Relaxed point defects in Bi4SiSe7 (P-3m1)

Each is one defect in a periodic cell, named by the atoms that it adds and removes. Nearby atoms may have rearranged, and its site needn't be the most stable one. Unless it was free, the lattice is the bulk crystal's, which may come from another functional.

One interstitial As atom (AsBi28Se49Si7, charge -3), loosely relaxed in r2SCAN+rVV10:
85
Lattice="8.185 7.0884 0 10.2313 -3.5442 0 2.0463 3.5442 -22.798" pbc="T T T"
Si 14.556 3.72 -22.767
Si 16.179 7.108 -22.676
Se 10.113 7.821 -21.761
Se 8.185 4.793 -21.558
Se 12.423 4.666 -21.502
Se 16.358 4.877 -21.461
Se 4.478 5.201 -21.546
Se 10.043 1.19 -21.419
Se 14.241 8.088 -21.41
As 3.15 2.925 -20.062
Bi 12.434 2 -19.367
Bi 8.124 2.3 -19.426
Bi 14.363 5.886 -19.429
Bi 18.881 5.947 -19.369
Bi 6.282 5.99 -19.376
Bi 10.334 5.807 -19.34
Se 14.377 3.402 -17.86
Se 10.101 3.54 -17.884
Se 8.416 7.18 -17.785
Se 16.232 7.165 -17.831
Se 6.37 3.779 -17.691
Se 12.309 6.723 -17.682
Bi 3.819 2.535 -17.483
Se 11.534 0.433 -17.228
Se 6.085 1.287 -14.86
Se 12.229 4.747 -14.857
Se 8.167 4.813 -14.854
Se 16.344 4.807 -14.895
Se 14.255 1.259 -14.825
Se 10.188 8.365 -14.814
Se 10.091 1.335 -14.725
Bi 6.099 6.004 -13.29
Bi 10.177 5.966 -13.26
Bi 14.261 5.973 -13.313
Bi 4.037 2.442 -13.212
Bi 8.075 2.482 -13.193
Bi 12.207 2.458 -13.2
Bi 18.321 6 -13.233
Se 8.095 0.065 -11.324
Se 12.203 0.051 -11.305
Se 10.155 3.629 -11.289
Se 14.275 3.625 -11.326
Se 6.033 3.666 -11.263
Se 12.248 7.142 -11.326
Se 8.129 7.156 -11.335
Bi 1.999 1.236 -9.369
Bi 10.165 1.243 -9.351
Bi 6.07 1.256 -9.362
Bi 16.308 4.786 -9.355
Bi 14.251 1.25 -9.347
Bi 8.111 4.799 -9.334
Bi 12.217 4.787 -9.344
Se 10.174 -1.135 -7.789
Se 4.009 2.415 -7.774
Se 8.109 2.427 -7.776
Se 12.174 2.423 -7.769
Se 16.276 2.441 -7.757
Se 10.158 5.963 -7.774
Se 14.26 5.978 -7.775
Se 12.376 -0.053 -5.164
Se 4.059 -0.043 -5.218
Se 8.283 -0.044 -5.192
Se 6.135 3.522 -5.234
Se 10.295 3.498 -5.17
Se 14.295 3.517 -5.188
Se 8.184 7.049 -5.203
Bi 14.384 1.162 -3.658
Bi 6.164 1.084 -3.623
Bi 8.215 4.667 -3.613
Bi 12.272 4.657 -3.574
Bi 2.047 1.064 -3.534
Bi 10.301 1.058 -3.541
Bi 16.431 4.688 -3.509
Se 8.201 2.244 -1.776
Se 4.089 2.258 -1.766
Se 10.165 -1.237 -1.655
Se 6.23 -1.148 -1.673
Se 16.505 2.322 -1.658
Se 12.317 2.41 -1.707
Se 10.139 5.85 -1.635
Si 6.42 3.238 -0.307
Si 8.18 -0.346 -0.238
Si 8.181 6.441 -0.19
Si 4.134 0.433 -0.088
Si 10.451 3.243 -0.055

One interstitial As atom (AsBi28Se49Si7, charge -1), loosely relaxed in r2SCAN+rVV10:
85
Lattice="8.185 7.0884 0 10.2313 -3.5442 0 2.0463 3.5442 -22.798" pbc="T T T"
Si 8.109 7.134 -22.728
Se 10.293 1.232 -21.451
Se 4.023 4.641 -21.542
Se 16.232 4.559 -21.486
Se 12.086 4.747 -21.49
Se 14.374 8.402 -21.489
Se 8.166 4.801 -21.404
Se 10.044 8.297 -21.378
Bi 6.039 5.818 -19.625
Bi 8.183 2.365 -19.505
Bi 18.165 5.762 -19.481
Bi 10.1 5.878 -19.445
Bi 14.117 5.982 -19.438
Bi 12.29 2.376 -19.318
Bi 4.086 2.435 -19.247
Se 6.242 3.523 -17.88
Se 14.304 3.696 -17.908
Se 7.909 6.953 -17.946
Se 16.131 7.076 -17.931
Se 10.205 3.525 -17.823
Se 12.155 7.151 -17.782
As 13.042 0.531 -17.423
Se 19.454 6.133 -17.164
Se 6.283 1.277 -14.826
Se 10.394 1.285 -14.792
Se 8.353 4.819 -14.813
Se 12.418 4.779 -14.836
Se 16.549 4.802 -14.844
Se 4.309 4.82 -14.731
Se 10.472 8.287 -14.668
Bi 14.48 5.978 -13.298
Bi 10.379 -1.103 -13.214
Bi 8.334 2.453 -13.248
Bi 12.434 2.453 -13.207
Bi 10.403 5.936 -13.169
Bi 6.318 6.01 -13.206
Bi 4.29 2.429 -13.129
Se 8.301 0.059 -11.312
Se 12.395 0.064 -11.284
Se 10.35 3.567 -11.255
Se 14.457 3.639 -11.291
Se 12.427 7.136 -11.28
Se 8.354 7.18 -11.25
Se 6.3 3.646 -11.248
Bi 14.442 1.255 -9.355
Bi 16.492 4.792 -9.352
Bi 2.173 1.243 -9.333
Bi 6.256 1.249 -9.345
Bi 10.336 1.227 -9.345
Bi 8.309 4.789 -9.318
Bi 12.393 4.774 -9.339
Se 10.332 -1.133 -7.753
Se 8.279 2.412 -7.762
Se 12.359 2.413 -7.768
Se 4.208 2.454 -7.764
Se 6.225 5.975 -7.761
Se 14.421 5.969 -7.77
Se 10.347 5.972 -7.748
Se 8.196 0.01 -5.113
Se 12.299 0.029 -5.114
Se 4.146 0.053 -5.121
Se 6.153 3.526 -5.089
Se 10.228 3.531 -5.135
Se 14.326 3.542 -5.138
Se 8.209 7.082 -5.144
Bi 6.123 1.154 -3.56
Bi 2.019 1.143 -3.516
Bi 10.21 1.189 -3.535
Bi 14.267 1.177 -3.507
Bi 8.165 4.714 -3.512
Bi 12.262 4.691 -3.534
Bi 16.351 4.674 -3.517
Se 6.112 -1.267 -1.613
Se 10.192 -1.209 -1.597
Se 4.023 2.397 -1.604
Se 8.236 2.398 -1.58
Se 12.246 2.433 -1.56
Se 16.393 2.381 -1.577
Se 10.225 5.924 -1.607
Si 14.089 3.754 -0.187
Si 12.42 -0.26 -0.144
Si 3.82 -0.181 -0.106
Si 10.012 3.251 -0.128
Si 18.216 3.457 -0.115
Si 8.317 -0.187 -0.039

One interstitial As atom (AsBi28Se49Si7, charge +1), loosely relaxed in r2SCAN+rVV10:
85
Lattice="8.185 7.0884 0 10.2313 -3.5442 0 2.0463 3.5442 -22.798" pbc="T T T"
Si 9.854 3.39 -22.76
Si 12.181 6.805 -22.745
Si 16.08 7.24 -22.508
Se 8.126 4.739 -21.398
Se 4.461 5.155 -21.371
Se 9.821 1.273 -21.273
As 2.682 3.378 -21.308
Se 12.287 4.728 -21.316
Se 16.293 4.865 -21.333
Se 10.068 7.875 -21.283
Se 14.211 8.28 -21.218
Bi 14.266 5.861 -19.373
Bi 12.185 2.231 -19.31
Bi 8.088 2.294 -19.235
Bi 10.247 5.817 -19.176
Bi 18.414 5.903 -19.245
Bi 6.15 5.97 -19.059
Bi 4.126 2.302 -18.942
Se 10.22 3.397 -17.693
Se 14.217 3.503 -17.717
Se 16.331 7.041 -17.714
Se 12.179 0.002 -17.572
Se 12.23 6.942 -17.597
Se 8.24 7.17 -17.604
Se 6.089 3.637 -17.526
Se 6.147 1.188 -14.904
Se 10.234 1.18 -14.88
Se 14.322 1.191 -14.877
Se 8.217 4.735 -14.897
Se 12.288 4.706 -14.884
Se 16.382 4.728 -14.907
Se 10.263 8.28 -14.882
Bi 4.097 2.37 -13.299
Bi 8.184 2.364 -13.314
Bi 12.27 2.361 -13.29
Bi 6.141 5.917 -13.316
Bi 10.239 5.911 -13.305
Bi 14.324 5.907 -13.321
Bi 18.412 5.908 -13.309
Se 8.177 0.001 -11.378
Se 12.266 -0.009 -11.364
Se 10.214 3.549 -11.366
Se 6.139 3.556 -11.366
Se 14.327 3.554 -11.377
Se 8.181 7.086 -11.369
Se 12.278 7.092 -11.374
Bi 2.036 1.177 -9.428
Bi 6.127 1.181 -9.436
Bi 10.22 1.179 -9.43
Bi 14.317 1.181 -9.441
Bi 8.173 4.725 -9.421
Bi 12.269 4.728 -9.436
Bi 16.366 4.725 -9.43
Se 4.068 2.367 -7.851
Se 12.254 2.367 -7.856
Se 14.306 5.908 -7.851
Se 10.218 -1.175 -7.836
Se 8.154 2.361 -7.838
Se 16.338 2.371 -7.843
Se 10.216 5.901 -7.833
Se 4.172 0.006 -5.157
Se 8.245 0.016 -5.087
Se 12.387 0.091 -5.099
Se 10.27 3.493 -5.116
Se 6.108 3.58 -5.11
Se 14.354 3.565 -5.119
Se 8.194 7.103 -5.129
Bi 2.125 1.164 -3.596
Bi 14.334 1.225 -3.551
Bi 8.176 4.733 -3.575
Bi 12.314 4.695 -3.612
Bi 6.152 1.172 -3.513
Bi 10.301 1.224 -3.52
Bi 16.413 4.771 -3.534
Se 6.135 -1.105 -1.556
Se 4.081 2.363 -1.577
Se 12.186 2.471 -1.559
Se 10.201 5.976 -1.647
Se 10.293 -1.392 -1.456
Se 8.211 2.366 -1.529
Se 16.64 2.432 -1.393
Si 8.345 7.047 -0.782
Si 12.442 0.175 -0.001
Si 4.12 0.339 -0.032
Si 6.345 3.414 -0.021

One interstitial As atom (AsBi28Se49Si7, charge +3), loosely relaxed in r2SCAN+rVV10:
85
Lattice="8.185 7.0884 0 10.2313 -3.5442 0 2.0463 3.5442 -22.798" pbc="T T T"
Si 12.377 7.228 -22.755
Si 10.249 10.378 -22.779
Se 8.195 4.643 -21.36
Se 4 4.693 -21.365
Se 12.254 4.727 -21.336
Se 16.273 4.787 -21.341
Se 14.281 8.217 -21.331
Se 10.314 8.33 -21.288
Se 10.233 1.151 -21.209
Bi 6.105 5.867 -19.782
Bi 12.275 2.281 -19.406
Bi 8.279 2.365 -19.387
Bi 18.333 5.986 -19.426
Bi 3.968 2.362 -19.335
Bi 10.222 5.806 -19.299
Bi 14.368 5.91 -19.261
Se 12.189 -0.019 -17.757
Se 14.414 3.452 -17.766
Se 6.135 3.682 -17.795
Se 8.057 7.001 -17.819
Se 10.23 3.506 -17.74
Se 12.2 7.071 -17.748
Se 16.355 7.11 -17.724
As 6.228 5.829 -16.421
Se 6.163 1.168 -14.937
Se 10.254 1.193 -14.913
Se 12.27 4.76 -14.924
Se 10.281 8.304 -14.925
Se 14.388 1.241 -14.828
Se 16.41 4.68 -14.827
Se 8.127 4.773 -14.847
Bi 4.134 2.349 -13.321
Bi 8.172 2.304 -13.313
Bi 12.233 2.432 -13.295
Bi 14.301 5.92 -13.331
Bi 18.481 5.942 -13.31
Bi 10.283 5.989 -13.315
Bi 6.138 5.94 -13.013
Se 8.175 0.019 -11.409
Se 12.297 0.012 -11.396
Se 10.226 3.569 -11.397
Se 12.266 7.101 -11.431
Se 6.152 3.512 -11.345
Se 14.286 3.579 -11.341
Se 8.221 7.128 -11.337
Bi 10.235 1.199 -9.464
Bi 2.056 1.22 -9.384
Bi 6.151 1.173 -9.373
Bi 14.315 1.192 -9.396
Bi 8.178 4.731 -9.396
Bi 12.245 4.739 -9.376
Bi 16.377 4.741 -9.38
Se 10.226 -1.144 -7.835
Se 4.09 2.38 -7.813
Se 8.177 2.352 -7.84
Se 12.249 2.37 -7.837
Se 16.351 2.378 -7.824
Se 10.197 5.929 -7.818
Se 14.305 5.903 -7.808
Se 8.207 -0.07 -5.069
Se 4.072 0.011 -5.088
Se 12.304 -0.014 -5.081
Se 6.172 3.525 -5.072
Se 10.222 3.536 -5.136
Se 14.394 3.542 -5.05
Se 8.204 7.118 -5.041
Bi 10.201 1.166 -3.564
Bi 12.274 4.722 -3.561
Bi 6.142 1.148 -3.5
Bi 2.05 1.208 -3.513
Bi 14.368 1.163 -3.507
Bi 8.223 4.72 -3.527
Bi 16.378 4.701 -3.425
Se 6.041 -1.237 -1.502
Se 10.243 -1.056 -1.485
Se 16.412 2.244 -1.469
Se 4.193 2.341 -1.468
Se 8.144 2.334 -1.488
Se 12.287 2.383 -1.468
Se 10.248 5.872 -1.458
Si 6.073 3.449 -0.18
Si 4.205 -0.076 -0.088
Si 8.417 0.177 -0.086
Si 14.094 3.525 -0.076
Si 12.16 0.073 -0.01

One interstitial As atom (AsBi28Se49Si7, charge -2, atomic moments summing to 0.6 μB), loosely relaxed in r2SCAN+rVV10:
85
Lattice="8.185 7.0884 0 10.2313 -3.5442 0 2.0463 3.5442 -22.798" pbc="T T T"
Si 14.566 3.951 -22.64
Si 16.259 7.202 -22.625
Se 4.351 5.341 -21.659
Se 10.158 7.766 -21.702
Se 12.524 4.7 -21.527
Se 8.124 4.796 -21.513
Se 9.997 1.192 -21.397
Se 16.391 4.91 -21.431
Se 14.272 8.106 -21.377
As 3.213 3.052 -20.127
Bi 8.12 2.319 -19.368
Bi 14.381 5.927 -19.356
Bi 6.248 5.995 -19.396
Bi 18.924 5.985 -19.441
Bi 12.457 2.067 -19.298
Bi 10.3 5.762 -19.288
Se 14.382 3.426 -17.795
Se 10.091 3.524 -17.803
Se 16.295 7.15 -17.811
Se 8.386 7.164 -17.848
Se 6.375 3.821 -17.661
Se 12.283 6.73 -17.68
Bi 3.857 2.542 -17.528
Se 11.567 0.395 -17.239
Se 6.081 1.28 -14.883
Se 12.224 4.734 -14.88
Se 8.164 4.811 -14.87
Se 16.344 4.796 -14.923
Se 14.256 1.249 -14.845
Se 10.091 1.322 -14.754
Se 10.187 8.35 -14.844
Bi 6.098 5.997 -13.32
Bi 10.176 5.96 -13.29
Bi 14.259 5.969 -13.349
Bi 18.324 5.993 -13.268
Bi 4.029 2.434 -13.248
Bi 12.207 2.448 -13.229
Bi 8.077 2.472 -13.227
Se 8.098 0.055 -11.36
Se 14.272 3.618 -11.356
Se 8.121 7.146 -11.368
Se 12.246 7.135 -11.358
Se 12.202 0.041 -11.34
Se 6.031 3.646 -11.297
Se 10.15 3.621 -11.324
Bi 1.992 1.228 -9.41
Bi 6.07 1.244 -9.398
Bi 10.165 1.23 -9.388
Bi 14.249 1.245 -9.386
Bi 8.107 4.794 -9.374
Bi 12.217 4.778 -9.38
Bi 16.309 4.783 -9.389
Se 10.174 -1.143 -7.815
Se 4.006 2.403 -7.808
Se 8.11 2.418 -7.809
Se 12.172 2.411 -7.8
Se 16.272 2.433 -7.79
Se 10.156 5.955 -7.809
Se 14.253 5.963 -7.804
Se 4.028 -0.09 -5.165
Se 8.25 -0.066 -5.171
Se 6.136 3.498 -5.202
Se 10.291 3.491 -5.159
Se 14.298 3.481 -5.161
Se 8.174 7.038 -5.17
Se 12.378 -0.093 -5.12
Bi 6.155 1.091 -3.592
Bi 14.407 1.142 -3.62
Bi 12.264 4.635 -3.607
Bi 8.21 4.667 -3.578
Bi 10.283 1.028 -3.548
Bi 2.02 1.059 -3.49
Bi 16.425 4.662 -3.501
Se 8.177 2.22 -1.749
Se 4.076 2.256 -1.736
Se 6.225 -1.158 -1.623
Se 10.126 -1.217 -1.639
Se 12.291 2.289 -1.641
Se 16.532 2.312 -1.612
Se 10.139 5.815 -1.591
Si 8.144 -0.335 -0.298
Si 6.435 3.227 -0.271
Si 4.072 0.481 -0.054
Si 8.237 6.381 -0.113
Si 10.521 3.291 -0.047

One interstitial As atom (AsBi28Se49Si7, atomic moments summing to 0.7 μB), loosely relaxed in r2SCAN+rVV10:
85
Lattice="8.185 7.0884 0 10.2313 -3.5442 0 2.0463 3.5442 -22.798" pbc="T T T"
Si 8.122 7.132 -22.717
Se 16.279 4.576 -21.463
Se 4.07 4.673 -21.512
Se 12.101 4.755 -21.474
Se 14.402 8.385 -21.486
Se 10.248 1.208 -21.448
Se 8.183 4.749 -21.418
Se 10.085 8.22 -21.402
Bi 6.056 5.835 -19.552
Bi 8.184 2.343 -19.473
Bi 18.197 5.739 -19.515
Bi 14.138 5.973 -19.494
Bi 12.275 2.387 -19.424
Bi 10.125 5.851 -19.422
Bi 4.065 2.389 -19.343
Se 6.181 3.483 -17.882
Se 14.3 3.688 -17.945
Se 7.979 6.982 -17.913
Se 16.155 7.024 -17.948
Se 10.24 3.491 -17.825
Se 12.169 7.13 -17.814
As 13.054 0.529 -17.503
Se 11.115 -0.648 -17.117
Se 6.285 1.278 -14.825
Se 8.328 4.81 -14.815
Se 12.421 4.777 -14.832
Se 16.534 4.809 -14.84
Se 10.372 1.336 -14.72
Se 4.269 4.828 -14.737
Se 10.429 8.305 -14.737
Bi 14.468 5.99 -13.29
Bi 10.364 -1.093 -13.203
Bi 4.26 2.426 -13.171
Bi 8.305 2.473 -13.198
Bi 12.427 2.474 -13.161
Bi 6.304 6.014 -13.209
Bi 10.389 5.953 -13.211
Se 8.298 0.06 -11.302
Se 12.391 0.061 -11.281
Se 14.464 3.645 -11.27
Se 12.409 7.14 -11.29
Se 8.342 7.177 -11.263
Se 6.254 3.646 -11.249
Se 10.335 3.6 -11.244
Bi 2.172 1.241 -9.336
Bi 6.244 1.248 -9.349
Bi 10.332 1.234 -9.34
Bi 14.432 1.259 -9.342
Bi 8.289 4.791 -9.317
Bi 12.39 4.784 -9.335
Bi 16.491 4.793 -9.343
Se 4.203 2.442 -7.762
Se 8.267 2.414 -7.759
Se 12.35 2.422 -7.761
Se 6.211 5.98 -7.754
Se 14.42 5.974 -7.768
Se 10.339 -1.128 -7.75
Se 10.332 5.968 -7.749
Se 4.158 0.018 -5.12
Se 8.2 -0.008 -5.108
Se 12.337 0.013 -5.119
Se 6.161 3.531 -5.083
Se 10.26 3.522 -5.115
Se 14.338 3.531 -5.117
Se 8.208 7.044 -5.138
Bi 6.127 1.151 -3.582
Bi 2.032 1.13 -3.535
Bi 10.247 1.167 -3.545
Bi 14.276 1.174 -3.508
Bi 8.174 4.718 -3.509
Bi 12.262 4.675 -3.518
Bi 16.362 4.67 -3.532
Se 6.171 -1.241 -1.584
Se 10.233 -1.249 -1.566
Se 8.28 2.326 -1.556
Se 3.991 2.366 -1.59
Se 16.435 2.371 -1.562
Se 10.237 5.919 -1.59
Se 12.235 2.399 -1.543
Si 12.369 -0.278 -0.183
Si 18.245 3.481 -0.178
Si 3.874 -0.12 -0.097
Si 10.019 3.261 -0.141
Si 14.132 3.757 -0.145
Si 8.186 -0.114 -0.027

One interstitial As atom (AsBi28Se49Si7, charge +2, atomic moments summing to 0.6 μB), loosely relaxed in r2SCAN+rVV10:
85
Lattice="8.185 7.0884 0 10.2313 -3.5442 0 2.0463 3.5442 -22.798" pbc="T T T"
Si 14.517 3.723 -22.761
Si 12.211 6.783 -22.75
Si 9.858 3.392 -22.749
Si 16.117 7.243 -22.524
Se 8.123 4.746 -21.386
Se 4.396 5.065 -21.354
As 2.538 3.346 -21.336
Se 12.309 4.73 -21.303
Se 16.308 4.849 -21.299
Se 10.126 7.886 -21.319
Se 9.866 1.3 -21.249
Se 14.233 8.279 -21.219
Bi 14.28 5.888 -19.375
Bi 8.1 2.305 -19.227
Bi 12.203 2.308 -19.183
Bi 10.258 5.848 -19.155
Bi 18.401 5.912 -19.201
Bi 6.131 5.959 -19.084
Bi 4.128 2.339 -18.946
Se 14.235 3.536 -17.678
Se 16.34 7.06 -17.694
Se 10.205 3.454 -17.634
Se 12.241 7.005 -17.592
Se 8.221 7.152 -17.608
Se 12.2 0.01 -17.549
Se 6.091 3.628 -17.517
Se 6.146 1.19 -14.908
Se 10.237 1.183 -14.884
Se 14.322 1.194 -14.88
Se 8.209 4.735 -14.902
Se 12.287 4.716 -14.893
Se 16.382 4.729 -14.906
Se 10.255 8.282 -14.885
Bi 4.095 2.37 -13.301
Bi 8.181 2.366 -13.315
Bi 12.268 2.364 -13.295
Bi 6.136 5.918 -13.315
Bi 10.238 5.913 -13.31
Bi 14.322 5.913 -13.322
Bi 18.412 5.912 -13.307
Se 8.175 0.003 -11.379
Se 12.266 -0.004 -11.368
Se 6.137 3.554 -11.37
Se 10.214 3.553 -11.371
Se 14.323 3.557 -11.377
Se 8.181 7.089 -11.371
Se 12.274 7.094 -11.378
Bi 2.035 1.18 -9.43
Bi 6.127 1.184 -9.437
Bi 10.219 1.182 -9.436
Bi 14.315 1.182 -9.441
Bi 8.172 4.725 -9.423
Bi 12.265 4.733 -9.439
Bi 16.362 4.729 -9.433
Se 4.067 2.367 -7.853
Se 12.253 2.369 -7.862
Se 14.303 5.908 -7.852
Se 10.216 -1.171 -7.841
Se 8.155 2.361 -7.841
Se 16.337 2.372 -7.845
Se 10.212 5.906 -7.838
Se 4.164 -0.02 -5.153
Se 8.236 0.009 -5.103
Se 12.367 0.071 -5.122
Se 10.285 3.499 -5.137
Se 14.349 3.545 -5.132
Se 6.119 3.558 -5.134
Se 8.195 7.102 -5.138
Bi 2.115 1.164 -3.606
Bi 10.298 1.219 -3.56
Bi 14.331 1.204 -3.578
Bi 8.176 4.716 -3.604
Bi 12.319 4.683 -3.614
Bi 6.156 1.166 -3.531
Bi 16.408 4.766 -3.548
Se 4.085 2.346 -1.551
Se 10.198 5.968 -1.621
Se 10.279 -1.392 -1.467
Se 6.135 -1.117 -1.532
Se 8.206 2.369 -1.523
Se 12.217 2.397 -1.537
Se 16.616 2.418 -1.431
Si 8.319 7.039 -0.843
Si 6.362 3.4 -0.057
Si 4.13 0.322 -0.038
